Relaxed surfaces of LaPdAsO (P4/nmm)

Miller indices refer to the conventional cell with roughly a = 4.2 Å, c = 8.1 Å. A slab's termination, or an adsorbate's site, needn't be the most stable one. Unless it was free, the lattice is the bulk crystal's, which may come from another functional.

A (001) slab (2 As, 2 La, 2 O and 2 Pd atoms), relaxed in RPBE with the first 2 atoms held:
8
Lattice="4.2907 0 0 0 4.2907 0 0 0 22.3594" pbc="T T F"
La 3.218 3.218 10.127
As 1.073 1.073 11.892
La 1.073 1.073 7.869
O 3.218 1.073 8.793
O 1.073 3.218 8.793
Pd 3.218 1.073 13.186
Pd 1.073 3.218 13.186
As 3.218 3.218 14.469

A (001) slab (2 As, 2 La, 2 O and 2 Pd atoms), relaxed in RPBE with the first 4 atoms held:
8
Lattice="4.2907 0 0 0 4.2907 0 0 0 22.3594" pbc="T T F"
La 1.073 1.073 6.619
O 3.218 1.073 7.543
O 1.073 3.218 7.543
La 3.218 3.218 8.877
As 1.073 1.073 10.346
Pd 3.218 1.073 11.712
Pd 1.073 3.218 11.712
As 3.218 3.218 12.983

A (001) slab with CO added as an adsorbate (4 As, 1 C, 4 La, 5 O and 4 Pd atoms), relaxed in RPBE with the first 8 atoms held:
18
Lattice="4.2907 4.2907 0 -4.2907 4.2907 0 0 0 22.3594" pbc="T T F"
As -1.073 3.218 6.64
As 3.218 3.218 6.64
Pd -1.073 1.073 7.924
Pd -3.218 3.218 7.924
Pd 1.073 3.218 7.924
Pd -1.073 5.363 7.924
As 1.073 1.073 9.218
As 1.073 5.363 9.218
La -1.073 3.218 10.727
La 3.218 3.218 10.727
O 1.073 3.229 12.089
O -1.061 5.363 12.089
O 3.207 5.363 12.089
O 1.073 7.497 12.089
La 1.073 1.073 13.02
La 1.073 5.363 12.98
C 1.073 1.073 15.79
O 1.073 1.073 16.955

A (001) slab with CO added as an adsorbate (4 As, 1 C, 4 La, 5 O and 4 Pd atoms), relaxed in RPBE with the first 8 atoms held:
18
Lattice="4.2907 4.2907 0 -4.2907 4.2907 0 0 0 22.3594" pbc="T T F"
As -1.073 3.218 6.64
As 3.218 3.218 6.64
Pd -1.073 1.073 7.924
Pd -3.218 3.218 7.924
Pd 1.073 3.218 7.924
Pd -1.073 5.363 7.924
As 1.073 1.073 9.218
As 1.073 5.363 9.218
La -1.034 3.23 10.777
La 3.177 3.208 10.774
O 1.067 7.502 11.997
O -1.075 1.085 12.086
O -1.068 5.349 12.122
O 1.075 3.225 12.194
La -3.243 5.296 13.082
La 1.08 5.424 13.054
C -0.144 7.754 14.842
O -0.844 6.814 15.103
